Relaxed structures from a DFT study of the reaction SiH2Cl* → SiH2* + Cl* (decomposition of an adsorbed fragment; the group's Cl moves to a surface Si atom that is two bonds from its site, and its Si atom bonds to a surface Si atom that is two bonds from its site) at the two atoms of one dimer (Si-SiH2Cl and Si-Cl) on otherwise clean Si(001)-2×1, with one C atom just under the site

They can include metastable forms and reference structures, such as a clean host or a free molecule. Learned potentials proposed many of the starting structures, and made any amorphous part.

A slab (CCl2H36Si112), relaxed in r2SCAN+rVV10 with the first 64 atoms held:
151
Lattice="15.3748 0 0 0 15.3748 0 0 0 25" pbc="T T F"
H 1.922 0.789 6
H 5.766 0.789 6
H 9.609 0.789 6
H 13.453 0.789 6
H 1.922 3.055 6
H 5.766 3.055 6
H 9.609 3.055 6
H 13.453 3.055 6
H 1.922 4.633 6
H 5.766 4.633 6
H 9.609 4.633 6
H 13.453 4.633 6
H 1.922 6.899 6
H 5.766 6.899 6
H 9.609 6.899 6
H 13.453 6.899 6
H 1.922 8.476 6
H 5.766 8.476 6
H 9.609 8.476 6
H 13.453 8.476 6
H 1.922 10.742 6
H 5.766 10.742 6
H 9.609 10.742 6
H 13.453 10.742 6
H 1.922 12.32 6
H 5.766 12.32 6
H 9.609 12.32 6
H 13.453 12.32 6
H 1.922 14.586 6
H 5.766 14.586 6
H 9.609 14.586 6
H 13.453 14.586 6
Si 1.922 1.922 6.968
Si 5.766 1.922 6.968
Si 9.609 1.922 6.968
Si 13.453 1.922 6.968
Si 1.922 5.766 6.968
Si 5.766 5.766 6.968
Si 9.609 5.766 6.968
Si 13.453 5.766 6.968
Si 1.922 9.609 6.968
Si 5.766 9.609 6.968
Si 9.609 9.609 6.968
Si 13.453 9.609 6.968
Si 1.922 13.453 6.968
Si 5.766 13.453 6.968
Si 9.609 13.453 6.968
Si 13.453 13.453 6.968
Si 0 1.922 8.327
Si 3.844 1.922 8.327
Si 7.687 1.922 8.327
Si 11.531 1.922 8.327
Si 0 5.766 8.327
Si 3.844 5.766 8.327
Si 7.687 5.766 8.327
Si 11.531 5.766 8.327
Si 0 9.609 8.327
Si 3.844 9.609 8.327
Si 7.687 9.609 8.327
Si 11.531 9.609 8.327
Si 0 13.453 8.327
Si 3.844 13.453 8.327
Si 7.687 13.453 8.327
Si 11.531 13.453 8.327
Si 15.291 -0.001 9.691
Si 7.663 3.841 9.671
Si 15.365 3.847 9.695
Si 3.926 3.859 9.694
Si 11.561 3.863 9.71
Si 3.885 7.666 9.687
Si 7.645 7.69 9.663
Si 11.578 7.662 9.671
Si 15.347 7.682 9.676
Si 3.879 11.542 9.658
Si 7.659 11.538 9.664
Si 11.607 11.546 9.664
Si 15.348 11.533 9.688
Si 3.857 15.368 9.692
Si 7.632 15.369 9.702
Si 11.511 15.367 9.719
Si 1.877 -0.001 10.939
Si 9.605 7.637 10.904
Si 1.924 7.673 10.949
Si 1.942 11.532 10.939
Si 9.641 11.591 10.881
Si 1.972 3.85 10.951
Si 9.581 3.892 10.981
Si 9.55 15.352 11.036
Si 13.473 3.843 11.141
Si 5.782 7.644 11.13
Si 13.463 7.681 11.112
Si 5.758 11.565 11.083
Si 13.399 0.001 11.168
Si 5.827 3.877 11.163
Si 13.472 11.53 11.151
Si 5.739 15.355 11.153
Si 9.722 9.625 12.048
Si 1.907 1.92 12.266
Si 9.542 1.957 12.284
Si 2.029 5.763 12.301
Si 1.945 9.606 12.258
Si 1.895 13.452 12.268
Si 9.422 5.808 12.356
Si 5.719 9.625 12.402
Si 9.525 13.397 12.368
Si 5.732 1.923 12.515
Si 13.483 5.774 12.525
Si 13.486 9.585 12.532
Si 13.425 1.938 12.578
Si 6.087 5.782 12.633
Si 5.748 13.425 12.576
Si 13.42 13.442 12.581
Si 7.846 9.54 13.339
C 7.857 5.828 13.588
Si 11.394 5.768 13.71
Si 11.406 9.58 13.68
Si 0.101 1.827 13.813
Si 3.728 2.022 13.793
Si 7.724 2.019 13.772
Si 11.356 2.008 13.806
Si 3.931 5.661 13.832
Si 0.157 5.88 13.803
Si 0.137 9.489 13.794
Si 3.771 9.715 13.775
Si 3.711 13.333 13.798
Si 11.375 13.349 13.848
Si 0.088 13.558 13.819
Si 7.727 13.34 13.936
Si 1.025 3.853 14.536
Si 2.944 7.664 14.519
Si 0.997 11.527 14.531
Si 2.848 15.37 14.539
Si 8.277 7.573 14.564
Si 10.459 15.37 14.579
Si 8.223 4.23 14.658
Si 10.659 7.667 14.828
Si 10.628 3.956 14.957
Si 8.32 11.144 15.002
Si 10.717 11.383 15.01
Si 8.252 0.04 15.062
Si 3.257 3.845 15.248
Si 0.623 0.006 15.265
Si 0.712 7.686 15.258
Si 3.223 11.514 15.255
H 6.017 9.274 16.113
Si 7.502 9.173 16.253
H 10.996 3.966 16.4
H 11.29 11.333 16.384
Cl 7.306 4.528 16.5
Cl 11.187 7.762 16.841
H 7.814 9.007 17.702

A slab (CCl2H34Si112), relaxed in r2SCAN+rVV10 with the first 64 atoms held:
149
Lattice="15.3748 0 0 0 15.3748 0 0 0 25" pbc="T T F"
H 1.922 0.789 6
H 5.766 0.789 6
H 9.609 0.789 6
H 13.453 0.789 6
H 1.922 3.055 6
H 5.766 3.055 6
H 9.609 3.055 6
H 13.453 3.055 6
H 1.922 4.633 6
H 5.766 4.633 6
H 9.609 4.633 6
H 13.453 4.633 6
H 1.922 6.899 6
H 5.766 6.899 6
H 9.609 6.899 6
H 13.453 6.899 6
H 1.922 8.476 6
H 5.766 8.476 6
H 9.609 8.476 6
H 13.453 8.476 6
H 1.922 10.742 6
H 5.766 10.742 6
H 9.609 10.742 6
H 13.453 10.742 6
H 1.922 12.32 6
H 5.766 12.32 6
H 9.609 12.32 6
H 13.453 12.32 6
H 1.922 14.586 6
H 5.766 14.586 6
H 9.609 14.586 6
H 13.453 14.586 6
Si 1.922 1.922 6.968
Si 5.766 1.922 6.968
Si 9.609 1.922 6.968
Si 13.453 1.922 6.968
Si 1.922 5.766 6.968
Si 5.766 5.766 6.968
Si 9.609 5.766 6.968
Si 13.453 5.766 6.968
Si 1.922 9.609 6.968
Si 5.766 9.609 6.968
Si 9.609 9.609 6.968
Si 13.453 9.609 6.968
Si 1.922 13.453 6.968
Si 5.766 13.453 6.968
Si 9.609 13.453 6.968
Si 13.453 13.453 6.968
Si 0 1.922 8.327
Si 3.844 1.922 8.327
Si 7.687 1.922 8.327
Si 11.531 1.922 8.327
Si 0 5.766 8.327
Si 3.844 5.766 8.327
Si 7.687 5.766 8.327
Si 11.531 5.766 8.327
Si 0 9.609 8.327
Si 3.844 9.609 8.327
Si 7.687 9.609 8.327
Si 11.531 9.609 8.327
Si 0 13.453 8.327
Si 3.844 13.453 8.327
Si 7.687 13.453 8.327
Si 11.531 13.453 8.327
Si 15.293 -0.001 9.689
Si 7.665 3.841 9.673
Si 15.366 3.847 9.694
Si 3.927 3.858 9.694
Si 11.56 3.862 9.711
Si 3.882 7.666 9.684
Si 7.642 7.69 9.661
Si 11.573 7.662 9.673
Si 15.347 7.682 9.675
Si 3.881 11.543 9.658
Si 7.663 11.539 9.668
Si 11.606 11.547 9.666
Si 15.35 11.533 9.687
Si 3.857 15.368 9.691
Si 7.63 15.369 9.7
Si 11.508 15.367 9.72
Si 1.879 -0.001 10.938
Si 9.6 7.634 10.907
Si 1.922 7.673 10.948
Si 1.943 11.531 10.937
Si 9.646 11.594 10.892
Si 1.973 3.85 10.95
Si 9.583 3.891 10.987
Si 9.547 15.349 11.037
Si 13.473 3.844 11.14
Si 5.776 7.644 11.125
Si 13.462 7.682 11.109
Si 13.473 11.529 11.149
Si 5.76 11.567 11.084
Si 13.401 0.001 11.163
Si 5.828 3.877 11.164
Si 5.739 15.355 11.152
Si 9.718 9.623 12.052
Si 1.908 1.919 12.265
Si 9.537 1.957 12.288
Si 2.029 5.763 12.299
Si 1.944 9.607 12.257
Si 1.896 13.451 12.266
Si 9.417 5.802 12.365
Si 5.712 9.623 12.396
Si 9.526 13.397 12.383
Si 5.732 1.922 12.516
Si 13.486 5.775 12.521
Si 13.489 9.585 12.529
Si 13.434 1.937 12.572
Si 6.081 5.786 12.63
Si 5.75 13.428 12.577
Si 13.43 13.443 12.576
Si 7.836 9.539 13.334
C 7.846 5.835 13.587
Si 11.404 5.771 13.713
Si 11.413 9.577 13.679
Si 0.103 1.827 13.814
Si 3.729 2.022 13.792
Si 7.721 2.011 13.775
Si 11.368 1.999 13.8
Si 3.928 5.663 13.83
Si 0.157 5.88 13.803
Si 0.137 9.489 13.794
Si 3.769 9.715 13.774
Si 3.71 13.332 13.795
Si 0.092 13.557 13.819
Si 7.724 13.351 13.943
Si 11.395 13.361 13.854
Si 1.025 3.853 14.535
Si 2.943 7.664 14.52
Si 0.997 11.526 14.532
Si 2.85 15.369 14.539
Si 8.209 4.23 14.645
Si 8.273 7.578 14.564
Si 10.463 15.37 14.583
Si 10.657 7.669 14.832
Si 10.608 3.948 14.897
Si 10.692 11.394 14.949
Si 8.305 11.148 14.995
Si 8.253 0.043 15.08
Si 3.257 3.846 15.247
Si 0.624 0.005 15.266
Si 0.71 7.686 15.257
Si 3.225 11.514 15.256
H 6.017 9.28 16.112
Si 7.502 9.179 16.254
Cl 7.293 4.529 16.487
Cl 11.176 7.766 16.846
H 7.813 9.017 17.704

A slab (CCl2H34Si112), relaxed in r2SCAN+rVV10 with the first 64 atoms held:
149
Lattice="15.3748 0 0 0 15.3748 0 0 0 25" pbc="T T F"
H 1.922 0.789 6
H 5.766 0.789 6
H 9.609 0.789 6
H 13.453 0.789 6
H 1.922 3.055 6
H 5.766 3.055 6
H 9.609 3.055 6
H 13.453 3.055 6
H 1.922 4.633 6
H 5.766 4.633 6
H 9.609 4.633 6
H 13.453 4.633 6
H 1.922 6.899 6
H 5.766 6.899 6
H 9.609 6.899 6
H 13.453 6.899 6
H 1.922 8.476 6
H 5.766 8.476 6
H 9.609 8.476 6
H 13.453 8.476 6
H 1.922 10.742 6
H 5.766 10.742 6
H 9.609 10.742 6
H 13.453 10.742 6
H 1.922 12.32 6
H 5.766 12.32 6
H 9.609 12.32 6
H 13.453 12.32 6
H 1.922 14.586 6
H 5.766 14.586 6
H 9.609 14.586 6
H 13.453 14.586 6
Si 1.922 1.922 6.968
Si 5.766 1.922 6.968
Si 9.609 1.922 6.968
Si 13.453 1.922 6.968
Si 1.922 5.766 6.968
Si 5.766 5.766 6.968
Si 9.609 5.766 6.968
Si 13.453 5.766 6.968
Si 1.922 9.609 6.968
Si 5.766 9.609 6.968
Si 9.609 9.609 6.968
Si 13.453 9.609 6.968
Si 1.922 13.453 6.968
Si 5.766 13.453 6.968
Si 9.609 13.453 6.968
Si 13.453 13.453 6.968
Si 0 1.922 8.327
Si 3.844 1.922 8.327
Si 7.687 1.922 8.327
Si 11.531 1.922 8.327
Si 0 5.766 8.327
Si 3.844 5.766 8.327
Si 7.687 5.766 8.327
Si 11.531 5.766 8.327
Si 0 9.609 8.327
Si 3.844 9.609 8.327
Si 7.687 9.609 8.327
Si 11.531 9.609 8.327
Si 0 13.453 8.327
Si 3.844 13.453 8.327
Si 7.687 13.453 8.327
Si 11.531 13.453 8.327
Si 11.544 0.002 9.689
Si 15.302 0.005 9.686
Si 7.693 3.841 9.677
Si 15.373 3.845 9.69
Si 3.916 3.851 9.677
Si 11.582 3.862 9.703
Si 3.879 7.674 9.691
Si 7.635 7.695 9.662
Si 11.555 7.673 9.689
Si 15.334 7.682 9.68
Si 3.888 11.537 9.666
Si 7.668 11.528 9.681
Si 11.562 11.524 9.704
Si 15.35 11.536 9.68
Si 3.854 15.369 9.681
Si 7.63 15.373 9.684
Si 1.883 0 10.938
Si 1.974 3.848 10.947
Si 9.572 7.642 10.934
Si 1.914 7.67 10.949
Si 1.941 11.533 10.935
Si 9.584 0.005 10.955
Si 9.627 3.881 10.992
Si 9.602 11.501 10.996
Si 5.816 3.832 11.11
Si 13.489 3.843 11.134
Si 5.778 7.652 11.137
Si 13.446 7.679 11.127
Si 13.47 11.546 11.133
Si 5.772 11.56 11.099
Si 5.732 15.357 11.127
Si 13.415 0.031 11.156
Si 1.911 1.92 12.266
Si 9.571 1.934 12.276
Si 2.019 5.759 12.302
Si 9.616 9.524 12.285
Si 1.936 9.606 12.252
Si 1.91 13.452 12.265
Si 9.543 13.45 12.288
Si 9.451 5.81 12.37
Si 5.735 1.909 12.498
Si 6.037 5.719 12.544
Si 13.457 5.757 12.53
Si 5.731 9.629 12.45
Si 13.505 9.615 12.514
Si 13.459 13.471 12.544
Si 13.415 1.956 12.587
Si 5.761 13.448 12.553
C 7.79 5.716 13.475
Si 7.74 1.963 13.721
Si 7.713 9.54 13.711
Si 0.098 1.831 13.807
Si 3.738 2.023 13.788
Si 11.357 2.135 13.837
Si 3.935 5.631 13.809
Si 11.395 5.731 13.776
Si 0.14 5.868 13.801
Si 0.141 9.496 13.798
Si 11.483 9.576 13.753
Si 3.759 9.731 13.762
Si 3.729 13.341 13.792
Si 7.774 13.497 13.837
Si 11.418 13.512 13.783
Si 0.103 13.571 13.815
Si 2.853 -0.001 14.531
Si 10.427 0.126 14.527
Si 1.025 3.849 14.535
Si 7.985 7.308 14.474
Si 2.982 7.653 14.47
Si 1 11.538 14.53
Si 10.48 11.524 14.536
Si 8.235 4.145 14.578
Si 8.266 11.455 15.05
Si 11.392 7.661 15.097
Si 8.217 0.089 15.161
Si 3.26 3.84 15.25
Si 10.619 3.985 15.163
Si 0.768 7.677 15.213
Si 0.627 0.015 15.266
Si 3.228 11.524 15.253
Cl 7.067 4.411 16.305
Si 9.399 7.425 16.3
Cl 12.999 7.686 16.434
H 9.015 8.646 17.06
H 9.506 6.214 17.152

A slab (CCl2H34Si112), relaxed in r2SCAN+rVV10 with the first 64 atoms held:
149
Lattice="15.3748 0 0 0 15.3748 0 0 0 25" pbc="T T F"
H 1.922 0.789 6
H 5.766 0.789 6
H 9.609 0.789 6
H 13.453 0.789 6
H 1.922 3.055 6
H 5.766 3.055 6
H 9.609 3.055 6
H 13.453 3.055 6
H 1.922 4.633 6
H 5.766 4.633 6
H 9.609 4.633 6
H 13.453 4.633 6
H 1.922 6.899 6
H 5.766 6.899 6
H 9.609 6.899 6
H 13.453 6.899 6
H 1.922 8.476 6
H 5.766 8.476 6
H 9.609 8.476 6
H 13.453 8.476 6
H 1.922 10.742 6
H 5.766 10.742 6
H 9.609 10.742 6
H 13.453 10.742 6
H 1.922 12.32 6
H 5.766 12.32 6
H 9.609 12.32 6
H 13.453 12.32 6
H 1.922 14.586 6
H 5.766 14.586 6
H 9.609 14.586 6
H 13.453 14.586 6
Si 1.922 1.922 6.968
Si 5.766 1.922 6.968
Si 9.609 1.922 6.968
Si 13.453 1.922 6.968
Si 1.922 5.766 6.968
Si 5.766 5.766 6.968
Si 9.609 5.766 6.968
Si 13.453 5.766 6.968
Si 1.922 9.609 6.968
Si 5.766 9.609 6.968
Si 9.609 9.609 6.968
Si 13.453 9.609 6.968
Si 1.922 13.453 6.968
Si 5.766 13.453 6.968
Si 9.609 13.453 6.968
Si 13.453 13.453 6.968
Si 0 1.922 8.327
Si 3.844 1.922 8.327
Si 7.687 1.922 8.327
Si 11.531 1.922 8.327
Si 0 5.766 8.327
Si 3.844 5.766 8.327
Si 7.687 5.766 8.327
Si 11.531 5.766 8.327
Si 0 9.609 8.327
Si 3.844 9.609 8.327
Si 7.687 9.609 8.327
Si 11.531 9.609 8.327
Si 0 13.453 8.327
Si 3.844 13.453 8.327
Si 7.687 13.453 8.327
Si 11.531 13.453 8.327
Si 15.295 0.001 9.691
Si 7.671 3.841 9.675
Si 15.364 3.847 9.698
Si 3.929 3.861 9.695
Si 11.557 3.86 9.717
Si 3.884 7.666 9.687
Si 7.638 7.692 9.654
Si 11.575 7.664 9.67
Si 15.348 7.679 9.673
Si 3.872 11.541 9.654
Si 7.651 11.538 9.66
Si 11.597 11.549 9.667
Si 15.347 11.536 9.683
Si 3.863 15.368 9.691
Si 7.65 15.363 9.71
Si 11.518 15.365 9.722
Si 1.883 0.003 10.937
Si 9.597 7.619 10.892
Si 1.923 7.667 10.949
Si 1.937 11.531 10.936
Si 9.627 11.588 10.886
Si 1.975 3.851 10.951
Si 9.581 3.882 11
Si 13.472 3.844 11.148
Si 5.78 7.636 11.128
Si 13.464 7.666 11.107
Si 13.469 11.539 11.142
Si 5.75 11.56 11.075
Si 9.573 15.342 11.059
Si 13.407 0.021 11.172
Si 5.832 3.883 11.163
Si 5.75 15.361 11.15
Si 9.69 9.612 12.025
Si 1.909 1.921 12.268
Si 9.573 1.946 12.318
Si 2.033 5.761 12.308
Si 1.943 9.605 12.252
Si 1.897 13.453 12.261
Si 9.446 5.805 12.365
Si 5.703 9.621 12.395
Si 9.53 13.373 12.402
Si 5.736 1.928 12.513
Si 13.463 5.771 12.537
Si 13.514 9.586 12.497
Si 13.404 1.951 12.6
Si 6.106 5.785 12.642
Si 5.731 13.422 12.561
Si 13.448 13.453 12.569
Si 7.824 9.527 13.34
C 7.876 5.849 13.581
Si 11.437 9.535 13.618
Si 11.386 5.704 13.741
Si 0.096 1.836 13.807
Si 3.734 2.028 13.792
Si 7.722 2.09 13.767
Si 11.344 2.083 13.848
Si 3.943 5.66 13.837
Si 0.148 5.877 13.801
Si 0.141 9.487 13.794
Si 3.762 9.71 13.771
Si 3.704 13.332 13.795
Si 0.101 13.566 13.819
Si 7.682 13.276 13.944
Si 11.435 13.481 13.882
Si 2.852 0.001 14.534
Si 1.025 3.856 14.537
Si 8.295 7.57 14.546
Si 2.943 7.655 14.519
Si 0.994 11.529 14.528
Si 8.495 0.021 14.607
Si 10.602 11.44 14.6
Si 8.328 4.275 14.667
Si 10.678 7.655 14.815
Si 10.731 0.069 14.938
Si 8.286 11.127 15.017
Si 10.688 3.973 15.151
Si 0.63 0.017 15.261
Si 3.26 3.847 15.25
Si 0.709 7.682 15.256
Si 3.221 11.511 15.251
H 6.074 9.275 16.168
Si 7.557 9.121 16.269
Cl 7.235 4.545 16.429
Cl 11.177 7.853 16.83
H 7.916 8.991 17.709

A slab (CCl2H34Si112), relaxed in r2SCAN+rVV10 with the first 64 atoms held:
149
Lattice="15.3748 0 0 0 15.3748 0 0 0 25" pbc="T T F"
H 1.922 0.789 6
H 5.766 0.789 6
H 9.609 0.789 6
H 13.453 0.789 6
H 1.922 3.055 6
H 5.766 3.055 6
H 9.609 3.055 6
H 13.453 3.055 6
H 1.922 4.633 6
H 5.766 4.633 6
H 9.609 4.633 6
H 13.453 4.633 6
H 1.922 6.899 6
H 5.766 6.899 6
H 9.609 6.899 6
H 13.453 6.899 6
H 1.922 8.476 6
H 5.766 8.476 6
H 9.609 8.476 6
H 13.453 8.476 6
H 1.922 10.742 6
H 5.766 10.742 6
H 9.609 10.742 6
H 13.453 10.742 6
H 1.922 12.32 6
H 5.766 12.32 6
H 9.609 12.32 6
H 13.453 12.32 6
H 1.922 14.586 6
H 5.766 14.586 6
H 9.609 14.586 6
H 13.453 14.586 6
Si 1.922 1.922 6.968
Si 5.766 1.922 6.968
Si 9.609 1.922 6.968
Si 13.453 1.922 6.968
Si 1.922 5.766 6.968
Si 5.766 5.766 6.968
Si 9.609 5.766 6.968
Si 13.453 5.766 6.968
Si 1.922 9.609 6.968
Si 5.766 9.609 6.968
Si 9.609 9.609 6.968
Si 13.453 9.609 6.968
Si 1.922 13.453 6.968
Si 5.766 13.453 6.968
Si 9.609 13.453 6.968
Si 13.453 13.453 6.968
Si 0 1.922 8.327
Si 3.844 1.922 8.327
Si 7.687 1.922 8.327
Si 11.531 1.922 8.327
Si 0 5.766 8.327
Si 3.844 5.766 8.327
Si 7.687 5.766 8.327
Si 11.531 5.766 8.327
Si 0 9.609 8.327
Si 3.844 9.609 8.327
Si 7.687 9.609 8.327
Si 11.531 9.609 8.327
Si 0 13.453 8.327
Si 3.844 13.453 8.327
Si 7.687 13.453 8.327
Si 11.531 13.453 8.327
Si 15.292 -0.001 9.691
Si 7.663 3.842 9.671
Si 15.365 3.847 9.694
Si 3.924 3.86 9.692
Si 11.558 3.862 9.712
Si 3.884 7.666 9.686
Si 7.643 7.689 9.661
Si 11.577 7.661 9.671
Si 15.349 7.682 9.674
Si 3.877 11.541 9.656
Si 7.66 11.538 9.665
Si 11.601 11.548 9.669
Si 15.346 11.534 9.687
Si 3.859 15.367 9.693
Si 7.639 15.368 9.704
Si 11.512 15.367 9.721
Si 1.971 3.85 10.95
Si 9.604 7.635 10.903
Si 1.924 7.673 10.949
Si 1.94 11.531 10.937
Si 9.637 11.596 10.894
Si 1.879 15.373 10.938
Si 9.578 3.889 10.986
Si 9.557 15.344 11.045
Si 13.472 3.843 11.14
Si 5.78 7.644 11.127
Si 13.465 7.684 11.107
Si 5.756 11.562 11.078
Si 13.402 0.001 11.169
Si 5.825 3.882 11.159
Si 13.47 11.532 11.151
Si 5.745 15.353 11.152
Si 9.72 9.622 12.045
Si 1.908 1.92 12.265
Si 9.553 1.953 12.286
Si 2.031 5.762 12.3
Si 1.945 9.606 12.257
Si 1.896 13.451 12.266
Si 9.422 5.804 12.36
Si 5.716 9.624 12.4
Si 9.539 13.395 12.392
Si 5.724 1.926 12.507
Si 13.491 5.777 12.518
Si 13.491 9.586 12.526
Si 13.428 1.941 12.577
Si 6.085 5.787 12.633
Si 5.744 13.418 12.571
Si 13.426 13.442 12.584
Si 7.842 9.535 13.334
C 7.854 5.84 13.587
Si 11.411 5.779 13.708
Si 11.414 9.582 13.671
Si 0.102 1.828 13.812
Si 3.728 2.024 13.792
Si 11.36 1.985 13.801
Si 7.715 2.058 13.756
Si 3.931 5.662 13.832
Si 0.16 5.88 13.802
Si 0.138 9.49 13.793
Si 3.771 9.715 13.775
Si 3.709 13.33 13.796
Si 0.092 13.558 13.818
Si 7.714 13.278 13.936
Si 11.391 13.38 13.864
Si 1.025 3.853 14.536
Si 2.944 7.664 14.519
Si 0.997 11.527 14.533
Si 2.85 15.369 14.535
Si 8.279 7.577 14.561
Si 8.237 4.251 14.652
Si 8.388 0.023 14.818
Si 10.662 0.003 14.838
Si 10.663 7.676 14.825
Si 10.631 3.952 14.891
Si 8.343 11.12 15.008
Si 10.728 11.396 14.957
Si 3.258 3.846 15.248
Si 0.627 0.006 15.263
Si 0.712 7.687 15.258
Si 3.224 11.513 15.257
H 6.027 9.279 16.117
Si 7.51 9.163 16.26
Cl 7.309 4.534 16.489
Cl 11.184 7.771 16.84
H 7.82 8.996 17.708

A slab (CCl2H34Si112), relaxed in r2SCAN+rVV10 with the first 64 atoms held:
149
Lattice="15.3748 0 0 0 15.3748 0 0 0 25" pbc="T T F"
H 1.922 0.789 6
H 5.766 0.789 6
H 9.609 0.789 6
H 13.453 0.789 6
H 1.922 3.055 6
H 5.766 3.055 6
H 9.609 3.055 6
H 13.453 3.055 6
H 1.922 4.633 6
H 5.766 4.633 6
H 9.609 4.633 6
H 13.453 4.633 6
H 1.922 6.899 6
H 5.766 6.899 6
H 9.609 6.899 6
H 13.453 6.899 6
H 1.922 8.476 6
H 5.766 8.476 6
H 9.609 8.476 6
H 13.453 8.476 6
H 1.922 10.742 6
H 5.766 10.742 6
H 9.609 10.742 6
H 13.453 10.742 6
H 1.922 12.32 6
H 5.766 12.32 6
H 9.609 12.32 6
H 13.453 12.32 6
H 1.922 14.586 6
H 5.766 14.586 6
H 9.609 14.586 6
H 13.453 14.586 6
Si 1.922 1.922 6.968
Si 5.766 1.922 6.968
Si 9.609 1.922 6.968
Si 13.453 1.922 6.968
Si 1.922 5.766 6.968
Si 5.766 5.766 6.968
Si 9.609 5.766 6.968
Si 13.453 5.766 6.968
Si 1.922 9.609 6.968
Si 5.766 9.609 6.968
Si 9.609 9.609 6.968
Si 13.453 9.609 6.968
Si 1.922 13.453 6.968
Si 5.766 13.453 6.968
Si 9.609 13.453 6.968
Si 13.453 13.453 6.968
Si 0 1.922 8.327
Si 3.844 1.922 8.327
Si 7.687 1.922 8.327
Si 11.531 1.922 8.327
Si 0 5.766 8.327
Si 3.844 5.766 8.327
Si 7.687 5.766 8.327
Si 11.531 5.766 8.327
Si 0 9.609 8.327
Si 3.844 9.609 8.327
Si 7.687 9.609 8.327
Si 11.531 9.609 8.327
Si 0 13.453 8.327
Si 3.844 13.453 8.327
Si 7.687 13.453 8.327
Si 11.531 13.453 8.327
Si 7.625 0 9.68
Si 11.543 0 9.691
Si 15.297 0.003 9.688
Si 0 3.845 9.686
Si 7.692 3.841 9.676
Si 3.916 3.85 9.677
Si 11.585 3.861 9.699
Si 3.873 7.673 9.692
Si 7.628 7.694 9.663
Si 11.544 7.675 9.696
Si 15.326 7.684 9.685
Si 3.892 11.537 9.668
Si 7.678 11.529 9.683
Si 11.579 11.526 9.697
Si 15.352 11.536 9.68
Si 3.847 15.37 9.679
Si 9.576 0.006 10.949
Si 1.974 3.846 10.946
Si 9.557 7.657 10.946
Si 1.944 11.532 10.934
Si 1.879 15.373 10.939
Si 9.629 3.885 10.986
Si 1.908 7.67 10.951
Si 9.624 11.512 10.983
Si 5.817 3.829 11.112
Si 13.492 3.843 11.129
Si 5.772 7.645 11.137
Si 13.436 7.691 11.136
Si 13.48 11.549 11.14
Si 5.782 11.554 11.1
Si 5.725 15.358 11.119
Si 13.412 0.022 11.163
Si 1.913 1.92 12.266
Si 9.572 1.936 12.261
Si 2.018 5.757 12.3
Si 1.933 9.608 12.254
Si 9.643 9.55 12.287
Si 1.911 13.45 12.266
Si 9.585 13.455 12.284
Si 9.445 5.807 12.373
Si 5.736 1.902 12.499
Si 6.032 5.712 12.55
Si 13.461 5.757 12.521
Si 5.723 9.623 12.451
Si 13.481 9.626 12.535
Si 5.753 13.45 12.542
Si 13.424 1.955 12.579
Si 13.444 13.467 12.562
C 7.787 5.694 13.48
Si 7.748 1.945 13.714
Si 7.71 9.463 13.698
Si 0.101 1.829 13.807
Si 3.738 2.02 13.788
Si 11.365 2.101 13.819
Si 3.93 5.628 13.811
Si 11.404 5.745 13.769
Si 0.139 5.865 13.798
Si 0.133 9.505 13.796
Si 3.754 9.731 13.766
Si 11.455 9.672 13.789
Si 3.728 13.339 13.796
Si 11.4 13.411 13.803
Si 0.101 13.567 13.814
Si 7.769 13.57 13.813
Si 10.491 0.073 14.53
Si 1.024 3.848 14.536
Si 8.007 7.263 14.505
Si 2.981 7.651 14.472
Si 1.004 11.539 14.534
Si 8.642 11.481 14.544
Si 2.852 15.372 14.533
Si 8.225 4.122 14.569
Si 10.609 3.974 15.096
Si 11.417 7.703 15.055
Si 10.862 11.526 15.136
Si 8.269 0.102 15.187
Si 0.766 7.68 15.199
Si 0.628 0.011 15.263
Si 3.259 3.836 15.252
Si 3.234 11.524 15.26
Cl 7.096 4.379 16.319
Si 9.449 7.404 16.297
Cl 13.019 7.724 16.403
H 9.597 6.181 17.13
H 9.039 8.598 17.085
